Relaxed structures: amorphous Ge8S83Te9

A learned potential made each cell by melting and quenching, and DFT then relaxed it at 0 K.

A cell of the glass, with its volume free (Ge8S83Te9), relaxed in r2SCAN+rVV10:
100
Lattice="13.9933 0 0 0 13.9933 0 0 0 13.9933" pbc="T T T"
S 9.523 3.506 0.127
Te 1.402 10.198 0.065
S 4.012 4.401 0.316
S 9.983 7.542 0.544
Te 4.877 12.79 0.502
S 8.372 0.035 0.89
S 3.687 2.379 0.915
S 6.6 0.945 1.01
S 1.308 7.96 0.972
S 13.759 4.325 1.101
S 11.003 12.036 1.251
S 0.404 2.421 1.351
S 12.083 10.366 1.407
S 11.367 6.472 1.609
S 0.096 13.141 1.758
S 3.964 5.514 1.978
Te 7.78 10.689 1.963
S 12.215 13.716 1.95
S 9.545 3.154 2.13
S 2.243 2.402 2.315
S 6.667 8.501 2.626
S 5.891 11.95 2.595
S 5.861 5.461 2.77
S 1.912 8.238 2.946
Ge 10.298 5.085 3.042
S 12.304 9.662 3.328
S 2.54 11.972 3.58
S 0.55 12.133 3.62
Te 6.122 3.213 3.778
S 10.517 8.722 3.862
S 5.313 8.946 3.979
S 0.704 7.167 4.193
S 1.375 5.253 4.323
S 8.718 6.158 4.284
S 11.875 4.268 4.429
S 10.476 12.562 4.447
S 3.542 13.564 4.458
S 7.956 0.599 5.022
S 13.11 0.867 5.196
S 4.035 3.603 5.26
S 3.254 5.414 5.352
S 8.55 4.669 5.654
S 10.057 9.349 5.733
Te 8.747 11.415 5.667
S 6.2 1.311 5.76
S 11.636 5.675 5.905
S 6.242 8.835 5.896
S 9.49 1.637 5.982
S 2.704 9.543 6.023
Ge 11.703 13.361 6.119
S 13.242 10.156 6.634
Ge 3.47 13.196 6.701
S 13.2 2.235 6.774
S 1.091 2.906 6.939
S 10.101 5.012 7.078
Ge 4.599 9.725 7.16
S 1.348 12.852 7.234
Ge 1.312 10.654 7.372
S 10.289 0.485 7.481
S 12.301 11.712 7.57
S 3.846 1.203 7.699
S 5.019 11.866 7.687
S 1.288 6.962 8.002
S 2.051 1.805 8.441
S 4.806 4.289 8.768
S 4.653 8.33 8.911
Te 13.093 7.076 9.008
S 7.149 0.357 9.115
S 12.62 4.698 9.22
S 8.03 2.197 9.387
Ge 2.474 8.242 9.41
S 10.901 9.671 9.551
S 1.592 10.276 9.555
S 9.236 8.523 9.687
S 3.306 4.584 10.102
Ge 6.427 3.548 10.196
S 7.642 9.706 10.165
S 7.659 5.439 10.377
S 13.168 12.833 10.677
S 6.851 13.475 10.937
S 12.341 4.053 11.128
S 3.67 1.876 11.231
S 3.983 6.141 11.326
S 12.014 9.808 11.346
S 2.396 7.413 11.495
Te 3.66 13.414 11.452
S 8.652 12.839 11.75
S 0.064 0.178 11.897
S 0.211 3.629 11.922
S 11.849 11.732 11.925
S 5.426 2.607 12.012
Ge 7.907 5.975 12.533
S 10.009 6.74 12.65
Te 7.545 9.707 12.648
S 1.701 13.41 12.89
S 9.227 0.372 13.003
S 6.457 7.588 13.154
S 0.606 5.046 13.313
Te 4.057 10.273 13.311
S 7.581 4.062 13.706

A cell of the glass, with its volume free (Ge8S83Te9), relaxed in r2SCAN+rVV10:
100
Lattice="14.0483 0 0 0 14.0483 0 0 0 14.0483" pbc="T T T"
S 11.843 1.756 0.041
S 2.453 12.072 0.023
Ge 12.994 13.714 0.118
S 6.42 3.42 0.363
S 0.74 1.155 0.536
S 8.804 5.821 0.454
S 5.742 1.558 0.873
S 12.159 9.25 0.932
S 10.146 4.432 1.057
S 9.325 7.689 1.051
S 5.978 12.085 1.477
Ge 2.403 7.544 1.644
S 3.869 1.795 1.702
S 4.397 8.612 1.685
S 13.638 12.225 1.77
S 0.849 4.789 1.91
S 13.141 7.629 1.978
S 2.741 5.44 2.379
S 0.586 1.574 2.52
S 9.783 13.614 2.597
S 0.704 8.436 2.891
S 9.674 3.671 3.059
S 7.126 11.914 3.216
S 4.155 9.774 3.333
S 7.831 3.31 3.389
Ge 0.148 13.603 3.388
S 11.129 0.749 3.543
S 4.055 2.301 3.654
S 7.916 13.713 3.675
S 3.456 13.033 3.88
S 9.657 6.063 4.155
Te 10.12 10.102 4.181
S 4.549 0.499 4.637
S 3.686 8.187 4.673
S 7.913 5.798 4.846
S 12.437 13.785 4.779
S 12.394 3.799 4.92
S 1.655 12.796 4.864
Te 11.882 8.447 5.497
S 0.156 3.245 5.668
Te 8.124 9.511 5.95
S 10.938 3.135 6.173
S 2.666 9.006 6.165
S 2.784 5.193 6.378
S 10.146 13.341 6.681
S 8.297 4.888 6.942
S 10.246 4.949 7.086
S 5.527 2.787 7.265
Ge 0.743 4.776 7.258
S 11.9 9.838 7.433
S 8.936 0.673 7.534
S 6.092 13.171 7.45
S 5.508 7.324 7.641
S 13.385 6.357 7.673
Te 4.473 9.446 7.898
S 11.889 13.375 7.886
S 2.657 0.503 8.011
Ge 4.871 0.841 8.218
Ge 3.942 5.765 8.175
Te 9.56 10.117 8.32
S 7.7 13.553 8.682
S 5.352 4.087 8.849
S 13.373 2.286 8.877
S 1.03 3.461 9.101
S 9.972 7.834 9.313
Te 1.773 8.65 9.53
S 7 10.297 9.59
S 0.656 11.22 9.616
S 11.197 13.25 9.776
S 2.745 6.352 9.914
S 8.244 7.001 9.902
S 2.303 0.099 10.027
S 5.328 0.845 10.421
Te 13.162 5.862 10.442
S 11.134 11.331 10.478
S 12.598 2.159 10.748
S 3.441 1.516 10.934
S 10.898 3.406 11.016
S 13.812 8.068 10.965
S 9.302 2.248 11.317
S 3.929 11.07 11.313
Ge 6.89 9.561 11.632
Te 13.595 11.083 11.638
S 7.888 7.538 11.862
S 13.9 13.408 12.092
S 4.702 9.363 12.174
S 5.685 3.818 12.499
S 4.156 5.107 12.62
S 10.04 13.304 12.573
S 2.396 3.945 12.678
S 4.033 12.531 12.659
S 12.975 5.193 12.941
S 8.049 10.504 13.379
S 1.641 10.432 13.461
S 1.799 7.344 13.573
Te 9.539 1.402 13.727
Ge 0.949 5.282 13.749
S 10.899 8.269 13.789
S 7.255 12.302 13.936
S 11.084 12.339 13.986

A cell of the glass, with its volume free (Ge8S83Te9), relaxed in r2SCAN+rVV10:
100
Lattice="13.9585 0 0 0 13.9585 0 0 0 13.9585" pbc="T T T"
Ge 10.04 7.152 0.043
S 5.833 10.161 0.128
S 12.229 7.268 0.248
S 13.747 10.583 0.179
S 6.342 6.825 0.336
S 4.277 2.876 0.419
S 3.803 4.851 0.447
S 1.415 7.522 0.468
S 9.127 5.197 0.558
S 1.503 9.621 0.605
S 12.592 3.372 0.78
S 0.098 0.416 0.858
S 0.503 4.123 1.062
Ge 10.441 10.409 1.067
S 9.182 8.625 1.514
S 12.542 1.515 1.705
S 5.158 5.817 1.669
S 4.682 10.858 1.693
S 7.662 12.337 1.704
S 12.547 10.526 1.894
S 1.672 0.478 2.161
S 9.614 12.164 2.226
Te 9.525 5.293 2.962
S 9.804 2.928 3.101
Ge 0.492 4.95 3.161
S 7.918 2.117 3.256
Ge 6.237 11.428 3.274
S 0.141 7.155 3.572
S 3.739 8.132 3.644
Te 0.624 12.722 3.633
S 2.57 4.505 3.845
S 2.62 9.78 4.121
S 5.116 13.074 4.23
S 12.725 4.02 4.305
S 7.096 9.656 4.446
S 10.555 8.169 4.597
Ge 2.87 6.462 4.905
S 10.545 10.372 4.949
S 10.619 13.829 5.082
S 7.822 1.539 5.209
S 8.603 13.601 5.242
S 13.537 2.422 5.29
S 13.69 10.363 5.292
S 0.794 7.013 5.527
S 1.226 13.502 5.826
S 4.731 1.809 5.976
S 11.637 7.367 6.046
S 3.125 10.356 6.066
S 7.761 5.182 6.262
S 7.614 10.395 6.285
S 11.883 10.63 6.36
S 9.751 4.816 6.57
S 4.349 6.331 6.584
S 2.995 2.522 6.673
Ge 1.188 11.395 6.733
Te 4.825 13.431 6.783
Te 11.229 0.678 7.319
Te 13.857 3.791 7.344
S 10.437 6.528 7.519
S 6.055 10.058 7.623
S 6.864 4.475 7.98
S 3.119 5.516 8.03
S 3.581 3.559 8.368
S 0.387 1.78 8.542
S 13.818 12.192 8.504
S 0.407 8.521 8.632
S 10.056 13.033 8.598
S 8.128 13.922 8.983
S 3.154 10.368 9.108
S 3.456 13.954 9.071
S 2.335 8.455 9.215
S 6.85 9.081 9.256
S 11.076 9.539 9.386
S 7.36 5.743 9.499
S 5.968 7.26 9.659
S 9.663 2.751 9.885
S 0.592 4.98 9.998
S 11.396 3.78 10.179
S 7.363 12.565 10.208
S 0.186 11.578 10.35
Ge 0.503 2.846 10.509
Te 12.938 9.256 10.582
Ge 3.713 1.068 10.966
S 5.083 2.865 11.114
Te 4.178 10.573 11.31
S 12.427 2.459 11.405
S 8.533 3.12 11.544
S 1.748 1.749 11.93
S 9.344 7.69 11.912
Te 12.992 6.095 12.065
S 8.815 9.641 12.248
S 7.668 13.102 12.251
S 1.35 6.933 12.513
Te 9.921 13.84 12.481
S 2.951 12.227 12.56
S 10.535 10.63 12.756
S 4.31 13.745 12.753
S 5.797 2.581 13.023
S 9.437 2.141 13.129
S 5.157 8.314 13.505

A cell of the glass, with its volume free (Ge8S83Te9), relaxed in r2SCAN+rVV10:
100
Lattice="14.059 0 0 0 14.059 0 0 0 14.059" pbc="T T T"
S 3.964 2.298 0.691
Ge 11.233 8.001 0.654
S 7.53 3.499 1.201
S 11.128 10.118 1.338
S 8.249 7.425 1.416
S 3.965 10.042 1.444
S 8.419 12.019 1.439
S 9.331 4.441 1.457
S 6.987 9.029 1.545
Ge 13.746 7.114 1.604
S 2.051 13.307 1.629
Te 7.926 1.201 1.843
S 11.943 2.07 1.858
S 1.177 5.467 1.875
S 13.966 2.418 2.12
Ge 3.659 0.676 2.22
S 11.706 6.676 2.417
S 0.457 8.93 2.678
S 7.687 10.533 2.709
Ge 3.374 11.835 2.669
S 5.178 13.201 2.812
S 3.701 8.551 2.894
Ge 12.61 10.04 2.995
S 0.187 4.179 3.132
S 13.437 12.123 3.197
S 11.786 13.255 3.713
S 3.087 2.075 3.893
S 7.62 1.234 4.23
S 4.309 5.473 4.551
S 4.155 9.542 4.603
S 2.67 11.004 4.631
Te 9.407 4.823 4.791
S 11.747 9.41 4.97
Te 9.688 2.138 5.149
S 5.949 6.897 5.071
S 8.195 8.399 5.144
S 10.27 10.848 5.123
S 0.65 0.311 5.385
S 2.674 0.771 5.424
S 11.251 12.607 5.582
S 1.137 6.45 5.695
S 12.913 3.005 5.792
S 2.767 5.036 5.767
Te 5.594 3.277 6.232
S 13.662 1.301 6.807
S 12.68 4.597 7.007
Ge 6.854 6.297 7.05
S 8.944 5.46 7.053
Ge 8.192 9.208 7.138
S 7.12 11.227 7.171
S 6.013 0.014 7.447
S 0.345 5.727 7.406
S 0.848 9.512 7.565
S 6.795 1.783 7.728
S 5.406 4.872 8.005
S 2.833 9.265 8.045
S 10.27 9.722 8.074
S 2.69 2.256 8.456
S 6.941 7.965 8.522
S 9.45 13.704 8.642
S 2.206 0.326 8.923
S 3.025 7.38 8.852
S 0.128 10.923 8.881
Te 4.157 12.822 9.136
S 6.83 11.256 9.194
S 11.556 6.983 9.353
S 11.043 0.453 9.53
S 8.569 3.672 9.802
S 10.524 8.793 9.838
S 2.598 3.466 10.106
S 11.972 12.864 10.405
S 1.789 7.26 10.462
Te 7.679 13.463 10.454
S 0.589 3.458 10.705
S 8.987 5.48 10.677
S 11.017 5.805 10.905
Te 13.506 9.941 10.982
S 7.626 2.624 11.309
S 5.818 6.383 11.312
S 4.64 9.481 11.338
S 4.153 12.957 11.548
S 3.95 1.017 11.696
S 8.843 1.123 11.982
Ge 2.67 8.63 12.041
S 7.863 11.534 12.019
S 6.122 8.266 12.062
S 0.556 0.462 12.179
S 1.4 10.447 12.318
S 0.564 2.598 12.517
Te 11.296 12.859 12.686
S 5.228 5.33 12.986
S 3.204 5.481 13.118
S 5.14 1.657 13.192
S 13.105 7.581 13.546
S 13.556 13.592 13.564
S 9.314 7.546 13.695
S 10.516 4.241 13.873
S 2.835 7.342 13.916
Te 6.653 12.378 13.905
S 11.306 2.317 14.01

A cell of the glass, with its volume free (Ge8S83Te9), relaxed in r2SCAN+rVV10:
100
Lattice="14.0259 0 0 0 14.0259 0 0 0 14.0259" pbc="T T T"
S 12.269 2.06 0.134
Te 2.604 9.401 0.183
S 0.516 8.112 0.259
S 11.914 11.489 0.42
S 13.378 0.435 0.497
Te 5.428 6.449 0.822
S 1.639 11.616 0.818
Te 8.172 5.779 0.907
S 7.33 9.487 1.059
S 6.328 0.831 1.216
S 4.849 4.205 1.561
S 11.046 8.243 1.567
S 12.209 13.073 1.609
S 7.871 13.634 1.625
S 12.713 3.273 1.821
S 12.149 6.577 1.861
Te 5.409 10.829 1.883
S 2.792 12.688 2.081
Te 10.786 4.527 2.455
S 9.178 0.964 2.805
S 1.84 3.958 2.8
S 5.156 0.949 2.881
S 7.96 2.56 2.971
S 4.472 9.077 3.248
S 3.718 4.584 3.264
Ge 11.503 9.515 3.398
S 13.591 10.369 3.385
S 10.238 11.381 3.433
S 1.836 1.959 3.499
S 0.604 8.638 3.78
S 8.322 10.884 4.046
S 2.158 12.805 4.075
S 6.466 2.047 4.248
S 12.822 0.981 4.297
S 7.008 5.843 4.359
S 7.318 7.855 4.545
S 0.531 1.932 5.042
S 5.574 8.862 4.974
S 11.318 8.228 5.196
S 12.628 4.98 5.323
S 3.803 12.442 5.3
S 12.549 13.482 5.648
Ge 13.5 8.122 5.656
S 8.012 11.655 5.847
S 0.128 6.061 6.241
S 8.373 3.3 6.543
Ge 6.943 5.034 6.49
S 10.815 13.961 6.624
S 3.143 11.179 6.749
S 12.021 3.695 6.774
S 4.825 4.485 6.82
S 0.103 9.738 7.095
S 8.387 10.159 7.332
S 9.594 6.575 7.401
Ge 10.028 4.376 7.605
S 3.853 0.954 7.748
S 2.528 2.497 7.671
S 12.394 10.657 7.659
S 1.739 12.261 7.826
S 2.919 7.089 8.011
S 7.621 6.467 8.076
S 11.277 1.082 8.305
S 0.732 1.729 8.383
S 8.484 11.467 8.86
S 6.567 12.23 9.027
Te 4.644 5.149 9.156
S 12.004 9.954 9.546
S 6.234 3.134 9.587
S 12.116 6.602 9.632
S 4.106 0.477 9.722
S 9.887 3.648 9.704
S 0.186 3.056 9.829
Ge 2.684 12.749 9.799
Te 1.805 7.909 9.871
S 10.876 0.012 9.997
S 8.899 0.403 10.546
S 3.582 10.868 10.621
Ge 5.757 11.199 10.836
Ge 10.621 5.382 10.859
S 12.489 11.329 10.964
Te 13.808 6.063 11.248
S 8.731 6.527 11.347
S 6.542 9.151 11.289
S 1.048 13.169 11.282
S 5.94 2.427 11.462
S 0.423 11.229 11.61
S 0.884 2.511 11.714
Te 3.6 6.875 12.012
S 2.672 3.365 12.137
S 9.653 10.486 12.314
S 8.984 1.027 12.518
S 13.507 8.215 12.546
S 11.838 4.911 12.596
S 6.447 12.204 12.735
S 8.953 3.014 12.796
S 6.873 3.587 12.816
Ge 7.517 10.248 13.012
S 2.26 5.171 13.109
S 9.081 7.243 13.217
S 10.215 12.144 13.333

A cell of the glass, with its volume free (Ge8S83Te9), relaxed in r2SCAN+rVV10:
100
Lattice="14.1418 0 0 0 14.1418 0 0 0 14.1418" pbc="T T T"
S 13.242 0.943 0.162
Ge 5.406 9.411 0.156
S 9.283 2.17 0.294
S 3.634 8.059 0.395
S 0.506 2.654 0.54
Te 0.813 12.061 0.738
Ge 4.036 2.826 1.048
S 10.92 12.255 1.019
S 10.937 3.372 1.075
S 7.827 5.964 1.162
S 3.093 4.84 1.321
S 7.071 13.68 1.308
S 6.213 2.918 1.442
S 9.578 8.687 1.458
Te 8.373 10.798 1.618
S 0.721 8.711 1.866
S 6.17 9.792 2.19
S 13.125 7.908 2.635
S 5.567 13.193 2.628
S 3.252 1.466 2.685
S 9.966 0.512 3.108
S 2.077 8.777 3.38
S 12 9.442 3.353
S 4.981 0.789 3.563
S 4.69 6.39 3.804
Te 12.313 1.204 4.18
S 8.645 1.607 4.236
Te 1.617 10.767 4.75
S 3.79 11.841 4.801
Te 3.143 4.912 4.911
S 7.941 5.628 5.034
S 11.503 4.586 5.165
S 12.866 9.846 5.254
S 11.945 6.548 5.413
Te 6.261 7.332 5.368
S 12.595 11.846 5.423
S 0.266 1.968 5.634
S 13.993 6.648 5.617
S 4.755 3.214 5.68
S 5.13 10.578 5.705
S 1.509 0.372 5.888
S 8.833 12.381 5.944
Ge 9.136 0.464 6.081
S 11.395 0.561 6.359
S 7.958 4.443 6.724
S 2.485 8.357 6.701
Ge 10.839 11.986 6.865
S 11.175 3.912 7.102
S 3.973 2.602 7.447
S 10.726 9.763 7.544
S 0.973 13.479 7.584
S 9.619 5.09 7.731
S 4.678 10.422 7.709
Te 3.65 6.384 7.805
Ge 0.1 6.887 7.842
S 8.098 0.462 8.106
S 1.139 8.868 8.139
S 8.089 8.187 8.215
S 1.623 5.365 8.576
S 9.07 9.942 8.771
S 5.847 11.688 8.828
S 5.013 13.53 8.862
S 4.924 3.664 8.966
S 12.354 6.725 9.034
S 11.57 12.413 9.034
S 8.059 2.281 9.117
S 1.863 0.309 9.225
S 12.326 0.064 9.508
S 7.517 7.246 9.923
S 6.23 2.418 9.975
S 4.171 7.549 10.033
S 12.442 8.447 10.113
S 3.293 13.296 10.061
S 11.068 2.986 10.384
S 10.86 1.001 10.733
S 9.025 6.173 10.871
S 2.482 7.651 11.102
Te 12.662 3.951 11.936
S 13.343 7.843 11.941
S 11.703 11.072 11.89
S 2.183 5.877 12.081
S 9.921 7.402 12.243
S 9.777 11.516 12.324
S 13.693 0.278 12.547
S 5.498 5.166 12.531
S 0.272 9.446 12.529
S 6.086 12.226 12.567
S 6.92 8.747 12.831
S 1.171 12.966 12.768
S 8.497 3.192 12.901
S 1.585 2.817 13.02
S 4.442 11.135 13.159
S 3.405 1.841 13.257
S 10.1 13.16 13.525
S 6.155 13.978 13.61
Ge 3.773 6.007 13.677
S 11.26 4.732 13.807
Ge 6.929 4.375 14.042
Ge 8.478 7.642 13.971
Te 12.669 10.465 14.094
